Relaxed structures from a DFT study of NH3 on S's site in free-standing monolayer 2H-MoS2

They can include metastable forms and reference structures, such as a clean host or a free molecule. Learned potentials proposed many of the starting structures, and made any amorphous part.

A slab (H3Mo36NS71, charge +2), relaxed in HSE06:
111
Lattice="18.902 0 0 -9.451 16.3696 0 0 0 19" pbc="T T F"
S 6.308 1.835 7.548
S 9.465 1.831 7.538
S 12.622 1.835 7.548
S 7.89 4.558 7.541
S 11.04 4.558 7.542
S -3.141 7.272 7.548
S 3.169 7.272 7.548
S 6.318 7.281 7.541
S 9.465 7.283 7.539
S 12.612 7.281 7.542
S -4.716 10.008 7.538
S -1.563 10.002 7.536
S 1.591 10.002 7.536
S 4.744 10.008 7.538
S 7.893 10.009 7.542
S 11.037 10.009 7.542
S -6.298 12.74 7.548
S -3.145 12.742 7.536
S 0.014 12.739 7.533
S 3.174 12.742 7.537
S 6.326 12.74 7.548
S -1.568 15.474 7.536
S 1.596 15.474 7.537
S 3.146 1.86 7.568
S 15.783 1.86 7.568
S -1.582 4.522 7.568
S 1.609 4.522 7.568
S 4.742 4.556 7.558
S 14.188 4.556 7.558
S 0.014 7.255 7.553
S 9.465 12.737 7.559
S -7.9 15.466 7.568
S -4.735 15.481 7.553
S 4.763 15.481 7.553
S 7.928 15.466 7.569
S 0.014 1.826 7.655
Mo 3.137 0.023 9.109
Mo 6.309 0.014 9.091
Mo 9.465 0.01 9.084
Mo 12.621 0.014 9.092
Mo 15.793 0.023 9.109
Mo -1.578 2.745 9.136
Mo 1.605 2.745 9.136
Mo 4.746 2.742 9.115
Mo 7.891 2.74 9.091
Mo 11.038 2.74 9.091
Mo 14.183 2.742 9.116
Mo 0.014 5.432 9.108
Mo -3.146 5.467 9.115
Mo 3.174 5.467 9.115
Mo 6.321 5.467 9.097
Mo 9.465 5.466 9.09
Mo 12.609 5.467 9.098
Mo -4.716 8.191 9.091
Mo -1.564 8.184 9.091
Mo 1.592 8.184 9.091
Mo 4.744 8.191 9.091
Mo 7.891 8.191 9.09
Mo 11.039 8.191 9.091
Mo -6.289 10.917 9.091
Mo -3.139 10.919 9.084
Mo 0.014 10.917 9.08
Mo 3.167 10.919 9.084
Mo 6.317 10.917 9.091
Mo 9.465 10.913 9.098
Mo -7.864 13.639 9.116
Mo 7.892 13.639 9.116
Mo -4.72 13.65 9.091
Mo -1.564 13.651 9.08
Mo 1.593 13.651 9.081
Mo 4.748 13.65 9.092
Mo -9.437 16.358 9.136
S 6.332 1.824 10.647
S 9.465 1.825 10.637
S 12.598 1.824 10.647
S 7.897 4.556 10.643
S 11.033 4.556 10.643
S -3.143 7.298 10.647
S 0.014 7.277 10.641
S 3.171 7.298 10.647
S 6.32 7.288 10.643
S 9.465 7.283 10.64
S 12.61 7.288 10.643
S -4.71 10.012 10.637
S -1.56 10.012 10.632
S 1.588 10.012 10.632
S 4.738 10.012 10.637
S 7.888 10.004 10.643
S 11.042 10.004 10.643
S -6.277 12.725 10.647
S -3.135 12.74 10.632
S 0.014 12.739 10.626
S 3.163 12.74 10.632
S 6.305 12.725 10.648
S -4.717 15.47 10.641
S -1.561 15.466 10.632
S 1.589 15.466 10.632
S 4.745 15.47 10.641
S 3.184 1.828 10.665
S 15.745 1.828 10.665
S -1.572 4.571 10.665
S 1.601 4.571 10.665
S 4.761 4.567 10.658
S 14.169 4.567 10.659
S 9.465 12.715 10.659
S -7.853 15.449 10.665
S 7.882 15.45 10.666
N 0.014 1.827 11.057
H 0.03 0.89 11.467
H -0.805 2.281 11.466
H 0.817 2.31 11.467

A slab (H3Mo36NS71, charge +1, net moment 1 μB), relaxed in HSE06:
111
Lattice="18.902 0 0 -9.451 16.3696 0 0 0 19" pbc="T T F"
S 15.718 1.806 7.324
S -1.594 4.589 7.282
S 14.162 4.559 7.339
S -3.159 7.299 7.331
S 0.008 7.28 7.344
S 12.592 7.291 7.345
S -4.732 10.021 7.349
S -1.575 10.02 7.344
S 3.138 1.847 7.383
S 6.292 1.834 7.374
S 9.442 1.83 7.36
S 12.588 1.825 7.351
S 1.607 4.524 7.354
S 4.727 4.555 7.38
S 7.87 4.558 7.366
S 11.015 4.558 7.351
S 3.159 7.273 7.367
S 6.301 7.285 7.369
S 9.444 7.287 7.36
S 1.583 10.014 7.356
S 4.732 10.015 7.371
S 7.876 10.017 7.374
S 11.018 10.019 7.364
S 0.002 12.747 7.357
S 3.161 12.746 7.37
S -6.312 12.751 7.374
S -3.158 12.752 7.358
S 6.317 12.754 7.394
S 9.446 12.75 7.397
S -7.93 15.494 7.45
S -4.749 15.484 7.383
S -1.584 15.477 7.363
S 1.578 15.472 7.362
S 4.746 15.471 7.384
S -0.001 1.802 7.455
S 7.936 15.495 7.456
Mo 17.273 2.799 8.804
Mo 3.136 0.019 8.949
Mo 6.296 0.015 8.92
Mo 9.449 0.012 8.909
Mo 12.601 0.015 8.912
Mo 15.764 0.015 8.942
Mo 1.574 2.75 8.915
Mo 4.729 2.743 8.935
Mo 7.874 2.741 8.916
Mo 11.021 2.74 8.904
Mo 14.163 2.741 8.889
Mo -0.001 5.442 8.877
Mo -3.153 5.478 8.874
Mo 3.152 5.461 8.929
Mo 6.302 5.468 8.922
Mo 9.449 5.468 8.908
Mo 12.595 5.471 8.891
Mo -4.728 8.197 8.89
Mo -1.579 8.192 8.884
Mo 1.576 8.189 8.901
Mo 4.726 8.192 8.917
Mo 7.875 8.194 8.917
Mo 11.024 8.195 8.904
Mo -6.3 10.919 8.909
Mo -3.152 10.924 8.897
Mo 0 10.921 8.898
Mo 3.151 10.922 8.913
Mo 6.302 10.921 8.927
Mo 9.451 10.918 8.929
Mo -4.729 13.653 8.918
Mo -1.577 13.653 8.905
Mo 1.576 13.653 8.91
Mo 4.728 13.653 8.93
Mo -7.873 13.634 8.951
Mo 7.883 13.646 8.965
Mo 0.014 0.033 9.072
S 15.77 1.87 10.433
S -1.573 4.539 10.421
S 11.03 4.561 10.449
S 14.176 4.567 10.428
S -3.151 7.285 10.433
S -0.009 7.269 10.428
S 12.605 7.284 10.444
S -4.719 10.006 10.447
S -1.576 10.005 10.439
S 3.143 1.845 10.474
S 6.312 1.829 10.472
S 9.454 1.83 10.457
S 12.599 1.839 10.452
S 1.543 4.554 10.458
S 4.734 4.566 10.478
S 7.883 4.559 10.464
S 3.144 7.291 10.462
S 6.302 7.288 10.468
S 9.456 7.283 10.458
S 1.567 10.008 10.451
S 4.72 10.01 10.467
S 7.875 10.004 10.473
S 11.034 10.001 10.462
S -6.28 12.717 10.473
S -3.146 12.736 10.453
S -0.003 12.738 10.451
S 3.142 12.74 10.466
S 6.287 12.728 10.486
S 9.458 12.714 10.499
S -7.827 15.408 10.515
S 7.839 15.444 10.525
S -4.717 15.47 10.475
S -1.573 15.468 10.458
S 1.573 15.473 10.457
S 4.716 15.479 10.474
N 0.082 1.426 11.04
H 0.412 2.386 11.152
H 18.013 1.454 11.346
H 0.603 0.872 11.718

A slab (H3Mo36NS71, net moment 2 μB), relaxed in HSE06:
111
Lattice="18.902 0 0 -9.451 16.3696 0 0 0 19" pbc="T T F"
S 12.587 1.822 7.341
S 15.713 1.816 7.288
S -1.564 4.604 7.316
S 14.175 4.558 7.345
S 6.295 12.72 7.341
S 9.459 12.726 7.344
S -7.822 15.443 7.32
S 7.855 15.43 7.288
S 4.719 15.457 7.34
S 0.033 1.838 7.447
S 6.285 1.828 7.393
S 9.442 1.822 7.365
S 4.72 4.544 7.405
S 7.87 4.549 7.375
S 11.022 4.551 7.355
S -3.146 7.294 7.352
S 0.014 7.268 7.382
S 3.151 7.261 7.389
S 6.3 7.27 7.374
S 9.451 7.276 7.359
S 12.604 7.282 7.352
S -4.718 10.008 7.356
S -1.569 10.006 7.362
S 1.577 9.999 7.369
S 4.724 9.997 7.363
S 7.877 9.999 7.354
S 11.033 10.003 7.352
S -6.283 12.727 7.352
S -3.146 12.738 7.363
S -0.001 12.733 7.362
S 3.146 12.727 7.353
S -4.727 15.478 7.385
S -1.581 15.467 7.371
S 1.567 15.461 7.354
S 3.103 1.86 7.465
S 1.588 4.487 7.462
Mo 17.261 2.771 8.797
Mo 9.453 16.293 8.801
Mo 3.154 0.006 8.944
Mo 6.305 0.002 8.931
Mo 9.453 0.002 8.911
Mo 12.6 0.003 8.891
Mo 15.76 0.005 8.867
Mo 7.88 2.732 8.924
Mo 11.027 2.731 8.902
Mo 14.171 2.727 8.878
Mo -3.148 5.473 8.89
Mo 0.005 5.458 8.94
Mo 6.307 5.461 8.934
Mo 9.455 5.46 8.91
Mo 12.602 5.461 8.896
Mo -4.722 8.19 8.903
Mo -1.574 8.19 8.912
Mo 1.578 8.19 8.928
Mo 4.731 8.189 8.922
Mo 7.88 8.188 8.91
Mo 11.031 8.188 8.902
Mo -6.294 10.913 8.903
Mo -3.146 10.916 8.908
Mo 0.003 10.916 8.912
Mo 3.152 10.916 8.91
Mo 6.303 10.914 8.901
Mo 9.455 10.912 8.895
Mo -7.862 13.633 8.89
Mo -4.722 13.641 8.914
Mo -1.572 13.644 8.913
Mo 1.577 13.644 8.904
Mo 4.727 13.64 8.891
Mo 7.871 13.639 8.878
Mo 4.736 2.738 8.967
Mo 3.165 5.465 8.964
Mo 1.556 2.718 9.092
S 12.611 1.82 10.44
S 15.782 1.821 10.412
S -1.588 4.518 10.436
S 14.18 4.545 10.43
S 12.605 7.277 10.448
S 7.882 10.012 10.449
S 11.028 10.007 10.448
S 3.158 12.741 10.45
S 6.306 12.741 10.439
S 9.449 12.736 10.43
S -7.907 15.457 10.436
S 4.739 15.468 10.425
S 7.893 15.486 10.411
S 3.216 1.799 10.53
S 6.33 1.815 10.487
S 9.465 1.82 10.46
S 11.036 4.55 10.451
S 1.59 4.622 10.522
S 4.752 4.565 10.506
S 7.894 4.553 10.471
S -3.153 7.277 10.452
S -0.007 7.29 10.473
S 3.161 7.306 10.484
S 6.313 7.29 10.47
S 9.46 7.281 10.455
S -4.723 10.005 10.453
S -1.575 10.009 10.459
S 1.578 10.016 10.465
S 4.733 10.017 10.458
S -6.302 12.727 10.453
S -3.146 12.731 10.46
S 0.006 12.736 10.457
S -4.718 15.448 10.476
S -1.564 15.458 10.467
S 1.586 15.464 10.45
H -0.576 1.801 11.03
N 0.413 2.036 11.06
H 0.889 1.237 11.47
H 0.507 2.811 11.712

A slab (H3Mo36NS71, charge -1, net moment 1 μB), relaxed in HSE06:
111
Lattice="18.902 0 0 -9.451 16.3696 0 0 0 19" pbc="T T F"
S 9.439 1.818 7.243
S 12.589 1.816 7.218
S 15.724 1.812 7.159
S 11.018 4.544 7.235
S 14.173 4.549 7.218
S -1.562 4.586 7.194
S -3.149 7.284 7.225
S 9.445 7.271 7.242
S 12.6 7.275 7.231
S -4.724 10.003 7.231
S -1.573 10.001 7.235
S 1.573 9.992 7.245
S 4.72 9.991 7.243
S 7.871 9.996 7.235
S 11.026 10 7.231
S -6.292 12.726 7.224
S -3.15 12.732 7.234
S -0.005 12.727 7.235
S 3.14 12.72 7.228
S 6.294 12.72 7.218
S 9.452 12.726 7.218
S -7.834 15.45 7.193
S 4.708 15.448 7.203
S 7.857 15.437 7.159
S -1.585 15.462 7.245
S 1.561 15.455 7.228
S 0.039 1.84 7.251
S 6.276 1.825 7.272
S 4.716 4.54 7.287
S 7.865 4.543 7.259
S 3.145 7.248 7.272
S 0.011 7.262 7.252
S 6.293 7.265 7.259
S -4.73 15.474 7.252
S 3.069 1.867 7.361
S 1.577 4.45 7.362
Mo 17.302 2.732 8.659
Mo 9.444 16.344 8.659
Mo 6.299 16.367 8.726
Mo 4.734 2.741 8.847
Mo 7.876 2.723 8.804
Mo 11.027 2.723 8.78
Mo 14.18 2.719 8.75
Mo -3.153 5.459 8.759
Mo -0.009 5.456 8.809
Mo 3.168 5.455 8.848
Mo 6.301 5.455 8.818
Mo 9.452 5.454 8.792
Mo 12.602 5.453 8.773
Mo -4.725 8.184 8.777
Mo -1.577 8.184 8.783
Mo 1.571 8.183 8.805
Mo 4.722 8.185 8.804
Mo 7.876 8.185 8.792
Mo 11.026 8.183 8.781
Mo -6.3 10.912 8.777
Mo -3.151 10.911 8.78
Mo -0.003 10.911 8.785
Mo 3.147 10.911 8.786
Mo 6.298 10.914 8.78
Mo 9.449 10.913 8.773
Mo -7.874 13.636 8.758
Mo -4.725 13.638 8.783
Mo -1.577 13.638 8.785
Mo 1.571 13.638 8.777
Mo 4.721 13.638 8.762
Mo 7.871 13.646 8.75
Mo -6.304 16.36 8.808
Mo -3.152 16.364 8.804
Mo -0.002 16.365 8.786
Mo 3.146 16.365 8.762
Mo 1.476 2.669 8.998
S 9.464 1.811 10.337
S 12.62 1.811 10.312
S 15.812 1.804 10.275
S -1.588 4.495 10.299
S 11.037 4.541 10.328
S 14.184 4.532 10.305
S -3.153 7.265 10.322
S -0.015 7.282 10.346
S 9.457 7.277 10.335
S 12.605 7.27 10.324
S -4.727 10.001 10.325
S -1.58 10.002 10.33
S 1.571 10.011 10.339
S 4.727 10.016 10.337
S 7.877 10.014 10.328
S 11.025 10.007 10.323
S -6.31 12.733 10.322
S -3.152 12.726 10.33
S 0.001 12.731 10.33
S 3.153 12.738 10.323
S 6.305 12.75 10.313
S 9.444 12.743 10.304
S -4.726 15.441 10.345
S -7.926 15.472 10.298
S -1.569 15.45 10.339
S 1.583 15.457 10.323
S 4.738 15.466 10.293
S 7.895 15.518 10.275
S 3.2 1.778 10.401
S 6.32 1.806 10.365
S 7.89 4.544 10.351
S 1.567 4.608 10.401
S 4.743 4.556 10.39
S 3.15 7.297 10.366
S 6.307 7.287 10.351
N 0.502 2.107 11.091
H 0.394 1.102 11.192
H -0.423 2.513 11.193
H 1.097 2.451 11.841

A slab (H3Mo36NS71, charge -2), relaxed in HSE06:
111
Lattice="18.902 0 0 -9.451 16.3696 0 0 0 19" pbc="T T F"
S 0.03 1.837 7.206
S 9.44 1.822 7.245
S 12.594 1.822 7.213
S 15.74 1.825 7.157
S 11.013 4.547 7.237
S -1.58 4.627 7.154
S 14.168 4.558 7.208
S -3.153 7.3 7.213
S 0.013 7.284 7.229
S 9.439 7.269 7.245
S 12.597 7.28 7.227
S -4.72 10.008 7.223
S -1.566 10.016 7.222
S 1.582 10.006 7.238
S 4.722 9.995 7.243
S 7.869 9.993 7.236
S 11.027 9.998 7.227
S -6.281 12.719 7.214
S -3.137 12.737 7.223
S 0.008 12.739 7.229
S 3.153 12.733 7.227
S 6.299 12.726 7.213
S 9.455 12.72 7.208
S -7.811 15.418 7.156
S 7.876 15.449 7.157
S -4.714 15.47 7.232
S -1.572 15.468 7.24
S 1.576 15.464 7.228
S 4.731 15.464 7.205
S 6.271 1.825 7.269
S 4.703 4.534 7.291
S 7.856 4.542 7.265
S 3.141 7.249 7.266
S 6.286 7.262 7.264
S 3.045 1.87 7.364
S 1.567 4.432 7.362
Mo -1.566 2.813 8.624
Mo -9.375 16.337 8.625
Mo 15.777 0.014 8.723
Mo 14.186 2.731 8.737
Mo -3.152 5.475 8.745
Mo -7.862 13.629 8.745
Mo 7.882 13.65 8.737
Mo 9.459 0 8.785
Mo 12.612 0.005 8.762
Mo 4.726 2.733 8.844
Mo 7.872 2.72 8.806
Mo 11.031 2.726 8.779
Mo -0.04 5.475 8.775
Mo 3.155 5.458 8.841
Mo 6.29 5.451 8.822
Mo 9.447 5.453 8.795
Mo 12.6 5.459 8.769
Mo -4.724 8.192 8.77
Mo -1.573 8.201 8.768
Mo 1.571 8.194 8.794
Mo 4.715 8.188 8.804
Mo 7.87 8.184 8.794
Mo 11.025 8.185 8.779
Mo -6.294 10.911 8.77
Mo -3.143 10.918 8.77
Mo 0.005 10.923 8.777
Mo 3.153 10.922 8.784
Mo 6.3 10.92 8.778
Mo 9.452 10.911 8.768
Mo -4.713 13.637 8.769
Mo -1.566 13.643 8.778
Mo 1.583 13.647 8.775
Mo 4.734 13.65 8.761
Mo -6.307 16.328 8.778
Mo -3.146 16.363 8.796
Mo 1.384 2.62 9.005
S 15.849 1.847 10.242
S 7.951 15.532 10.242
S 9.466 1.814 10.336
S 12.634 1.82 10.309
S -1.579 4.522 10.298
S 11.038 4.544 10.327
S 14.189 4.54 10.293
S -3.147 7.277 10.31
S -0.018 7.286 10.325
S 9.454 7.278 10.335
S 12.608 7.275 10.319
S -4.72 10.008 10.317
S -1.573 10.011 10.319
S 1.574 10.019 10.332
S 4.728 10.021 10.335
S 7.878 10.017 10.326
S 11.028 10.01 10.319
S -6.298 12.734 10.311
S -3.144 12.731 10.32
S 0.009 12.738 10.325
S 3.165 12.749 10.321
S 9.449 12.746 10.293
S 6.317 12.761 10.309
S -4.727 15.441 10.328
S -7.901 15.464 10.299
S -1.563 15.453 10.334
S 1.597 15.466 10.322
S 4.764 15.483 10.289
S 3.164 1.763 10.39
S 6.31 1.799 10.364
S 4.719 4.545 10.385
S 7.881 4.541 10.353
S 1.529 4.592 10.384
S 3.137 7.296 10.362
S 6.297 7.285 10.352
N 0.453 2.051 11.141
H -0.551 2.197 11.148
H 0.63 1.08 11.368
H 0.881 2.644 11.846

A slab (H3Mo36NS71, charge -2), relaxed in HSE06:
111
Lattice="18.902 0 0 -9.451 16.3696 0 0 0 19" pbc="T T F"
S 0 1.788 7.215
S 3.221 1.787 7.164
S 6.322 1.812 7.224
S 9.451 1.816 7.234
S 12.579 1.812 7.225
S 15.681 1.788 7.167
S -1.587 4.557 7.167
S 1.585 4.559 7.167
S 4.738 4.553 7.219
S 7.881 4.553 7.238
S 11.02 4.553 7.238
S 14.163 4.553 7.218
S -3.156 7.284 7.223
S 0 7.273 7.215
S 3.156 7.284 7.224
S 6.306 7.29 7.247
S 12.595 7.291 7.246
S -1.577 10.005 7.238
S 1.577 10.005 7.238
S -3.153 12.729 7.249
S 0.001 12.726 7.24
S -4.725 15.449 7.24
S -1.57 15.45 7.233
S 4.727 15.449 7.243
S 1.572 15.45 7.234
S 9.45 7.292 7.256
S -4.732 10.015 7.254
S 4.733 10.016 7.255
S 7.88 10.027 7.275
S 11.021 10.027 7.274
S 3.154 12.73 7.251
S -6.32 12.758 7.276
S 6.32 12.759 7.279
S 9.45 12.762 7.301
S -7.973 15.529 7.373
S 7.971 15.53 7.374
Mo 1.643 2.682 8.634
Mo 17.26 2.683 8.636
Mo -0.001 5.432 8.733
Mo -3.147 5.451 8.747
Mo 3.147 5.452 8.747
Mo 3.185 0.029 8.786
Mo 15.718 0.03 8.789
Mo 4.741 2.725 8.756
Mo 7.88 2.727 8.781
Mo 11.02 2.727 8.781
Mo 14.158 2.727 8.756
Mo 6.302 5.46 8.78
Mo 9.45 5.462 8.79
Mo 12.599 5.461 8.779
Mo -4.72 8.185 8.789
Mo -1.573 8.177 8.772
Mo 1.573 8.177 8.772
Mo 4.72 8.186 8.79
Mo 7.874 8.194 8.806
Mo 11.027 8.194 8.805
Mo -6.294 10.924 8.815
Mo -3.145 10.911 8.794
Mo 0 10.907 8.786
Mo 3.145 10.911 8.796
Mo 6.295 10.925 8.817
Mo 9.451 10.929 8.832
Mo -4.716 13.644 8.804
Mo -1.57 13.637 8.788
Mo 1.571 13.637 8.789
Mo 4.717 13.645 8.807
Mo -3.139 16.364 8.779
Mo 0 16.365 8.781
Mo 3.14 16.365 8.78
Mo 7.879 13.642 8.854
Mo 11.024 13.64 8.851
Mo 0 0.226 9.015
S 3.127 1.84 10.309
S 6.299 1.819 10.321
S 9.45 1.816 10.329
S 12.601 1.82 10.322
S 15.769 1.843 10.309
S -1.551 4.45 10.253
S 1.55 4.455 10.253
S 4.712 4.543 10.304
S 7.871 4.546 10.33
S 11.03 4.546 10.33
S 14.189 4.546 10.304
S -0.001 7.235 10.299
S -3.134 7.25 10.319
S 3.134 7.251 10.32
S 6.291 7.27 10.337
S 9.451 7.275 10.346
S 12.611 7.271 10.337
S -4.713 9.997 10.345
S -1.569 9.986 10.332
S 1.568 9.986 10.332
S 4.713 9.997 10.347
S -3.137 12.729 10.343
S 0 12.725 10.335
S 3.137 12.729 10.345
S -4.708 15.475 10.336
S -1.571 15.459 10.331
S 1.571 15.459 10.331
S 4.709 15.476 10.339
S 7.867 10.006 10.363
S 11.035 10.006 10.362
S -6.277 12.737 10.372
S 6.278 12.737 10.375
S 9.452 12.742 10.396
S -7.815 15.481 10.394
S 7.821 15.48 10.401
N -0.03 1.324 11.146
H 0.509 2.183 11.12
H 17.924 1.556 11.424
H 0.375 0.699 11.836

A slab (H3Mo36NS71, charge +2), relaxed in rev-vdW-DF2:
111
Lattice="19.0201 0 0 -9.5101 16.4719 0 0 0 19" pbc="T T F"
S 6.334 1.841 7.497
S 9.509 1.836 7.49
S 12.685 1.84 7.496
S 3.156 1.865 7.503
S 15.863 1.864 7.504
S -1.607 4.545 7.504
S 1.608 4.549 7.503
S 4.76 4.578 7.504
S 7.927 4.58 7.492
S 11.094 4.58 7.492
S 14.261 4.578 7.504
S -3.175 7.31 7.497
S 0 7.296 7.499
S 3.177 7.312 7.496
S 6.345 7.32 7.492
S 9.51 7.321 7.49
S 12.677 7.32 7.492
S -4.759 10.063 7.49
S -1.587 10.057 7.489
S 1.588 10.057 7.489
S 4.761 10.065 7.49
S 7.928 10.064 7.492
S 11.093 10.063 7.492
S -6.351 12.811 7.496
S -3.179 12.814 7.489
S 0 12.812 7.486
S 3.18 12.814 7.489
S 6.353 12.813 7.497
S 9.51 12.807 7.504
S -7.96 15.551 7.504
S -4.777 15.57 7.499
S -1.592 15.564 7.489
S 1.592 15.564 7.489
S 4.777 15.57 7.499
S 7.962 15.553 7.504
S 0 1.831 7.573
Mo 3.138 0.019 9.065
Mo 6.332 0.008 9.061
Mo 9.51 0.004 9.056
Mo 12.689 0.008 9.061
Mo 15.883 0.019 9.065
Mo 17.427 2.749 9.084
Mo 1.594 2.751 9.082
Mo 4.76 2.753 9.081
Mo 7.926 2.751 9.062
Mo 11.093 2.75 9.062
Mo 14.258 2.753 9.081
Mo 0 5.453 9.065
Mo 3.181 5.494 9.08
Mo 6.347 5.495 9.067
Mo 9.51 5.493 9.062
Mo 12.673 5.495 9.067
Mo 15.842 5.491 9.081
Mo -1.587 8.225 9.061
Mo 1.588 8.225 9.061
Mo 4.761 8.236 9.062
Mo 7.927 8.235 9.062
Mo 11.094 8.235 9.062
Mo 14.261 8.234 9.062
Mo -3.173 10.979 9.056
Mo 0 10.977 9.053
Mo 3.174 10.98 9.056
Mo 6.345 10.979 9.062
Mo 9.51 10.974 9.067
Mo 12.677 10.977 9.062
Mo -4.766 13.73 9.061
Mo -1.589 13.729 9.053
Mo 1.589 13.729 9.053
Mo 4.766 13.73 9.062
Mo 7.93 13.72 9.081
Mo 11.092 13.716 9.08
Mo 9.511 16.463 9.084
S 3.17 1.839 10.639
S 6.352 1.83 10.636
S 9.509 1.83 10.629
S 12.666 1.83 10.636
S 15.842 1.837 10.64
S -1.592 4.572 10.64
S 1.596 4.579 10.639
S 4.775 4.587 10.644
S 7.932 4.578 10.634
S 11.088 4.578 10.634
S 14.246 4.587 10.645
S -3.175 7.331 10.636
S 0 7.303 10.627
S 3.177 7.334 10.635
S 6.345 7.326 10.634
S 9.51 7.321 10.632
S 12.675 7.326 10.634
S -4.754 10.066 10.629
S -1.584 10.064 10.623
S 1.585 10.064 10.623
S 4.756 10.067 10.629
S 7.924 10.06 10.634
S 11.097 10.059 10.634
S -6.332 12.799 10.635
S -3.172 12.813 10.623
S 0 12.812 10.619
S 3.172 12.814 10.623
S 6.334 12.802 10.636
S 9.511 12.789 10.645
S -7.926 15.546 10.64
S -4.77 15.566 10.627
S -1.587 15.557 10.623
S 1.588 15.558 10.623
S 4.771 15.566 10.628
S 7.932 15.553 10.64
N -0.002 1.828 11.111
H 0.726 1.214 11.51
H 18.124 1.506 11.514
H 0.168 2.765 11.51

A slab (H3Mo36NS71, charge +1, net moment 1 μB), relaxed in rev-vdW-DF2:
111
Lattice="19.0201 0 0 -9.5101 16.4719 0 0 0 19" pbc="T T F"
S 9.503 1.834 7.245
S 12.676 1.839 7.232
S 15.842 1.858 7.195
S -1.587 4.579 7.246
S 11.09 4.58 7.243
S 14.262 4.582 7.246
S 9.508 7.321 7.248
S 12.678 7.323 7.248
S 4.754 10.057 7.247
S 7.926 10.061 7.245
S 11.095 10.065 7.248
S -0.007 12.807 7.244
S 3.168 12.805 7.235
S 6.345 12.803 7.234
S 9.514 12.807 7.248
S 7.945 15.536 7.196
S -7.925 15.554 7.245
S 1.579 15.558 7.234
S 4.758 15.558 7.223
S 6.322 1.836 7.272
S 0.035 1.851 7.336
S 4.746 4.572 7.287
S 7.918 4.578 7.256
S -3.172 7.32 7.254
S 0.003 7.293 7.278
S 3.165 7.301 7.276
S 6.337 7.315 7.258
S -4.758 10.065 7.251
S -1.588 10.056 7.253
S 1.582 10.052 7.254
S -6.344 12.811 7.254
S -3.18 12.813 7.252
S -4.777 15.573 7.275
S -1.598 15.56 7.252
S 3.109 1.87 7.357
S 1.588 4.502 7.359
Mo 6.335 0.001 8.833
Mo 9.509 0.001 8.81
Mo 12.683 0.005 8.794
Mo 15.875 0.015 8.77
Mo 7.928 2.748 8.824
Mo 11.095 2.747 8.809
Mo 14.265 2.743 8.806
Mo 17.396 2.726 8.763
Mo 6.344 5.493 8.838
Mo 9.51 5.492 8.818
Mo 12.675 5.491 8.814
Mo 15.841 5.491 8.822
Mo -1.59 8.229 8.828
Mo 1.583 8.231 8.836
Mo 4.758 8.237 8.827
Mo 7.926 8.236 8.819
Mo 11.093 8.236 8.817
Mo 14.261 8.235 8.82
Mo -3.174 10.979 8.819
Mo -0.002 10.978 8.817
Mo 3.17 10.98 8.812
Mo 6.341 10.981 8.811
Mo 9.507 10.978 8.815
Mo 12.677 10.98 8.821
Mo -4.763 13.726 8.827
Mo -1.589 13.726 8.815
Mo 1.586 13.727 8.803
Mo 4.76 13.727 8.795
Mo 7.923 13.728 8.807
Mo 11.09 13.721 8.823
Mo 9.474 16.45 8.764
Mo 3.152 0.007 8.858
Mo 4.767 2.754 8.868
Mo -0.003 5.471 8.861
Mo 3.182 5.495 8.872
Mo 1.552 2.725 9.016
S 4.773 15.568 10.347
S 6.37 1.824 10.409
S 9.52 1.827 10.382
S 12.682 1.825 10.371
S 15.878 1.813 10.361
S -1.606 4.535 10.378
S 4.782 4.59 10.431
S 7.938 4.577 10.395
S 11.095 4.572 10.383
S 14.252 4.57 10.38
S -3.18 7.32 10.393
S -0.011 7.325 10.409
S 3.179 7.348 10.412
S 6.348 7.331 10.397
S 9.511 7.322 10.386
S 12.675 7.319 10.386
S -4.758 10.065 10.388
S -1.588 10.068 10.388
S 1.585 10.075 10.389
S 4.757 10.076 10.384
S 7.922 10.068 10.384
S 11.091 10.064 10.387
S -6.346 12.806 10.393
S -3.17 12.809 10.387
S 0.004 12.814 10.378
S 3.175 12.82 10.37
S 6.335 12.817 10.372
S 9.499 12.805 10.381
S -4.756 15.546 10.406
S -7.97 15.565 10.377
S -1.578 15.553 10.387
S 1.594 15.558 10.369
S 7.921 15.591 10.362
S 3.247 1.81 10.454
S 1.604 4.646 10.46
N 0.463 2.106 11.075
H 0.199 1.121 11.21
H -0.378 2.665 11.28
H 1.154 2.327 11.805
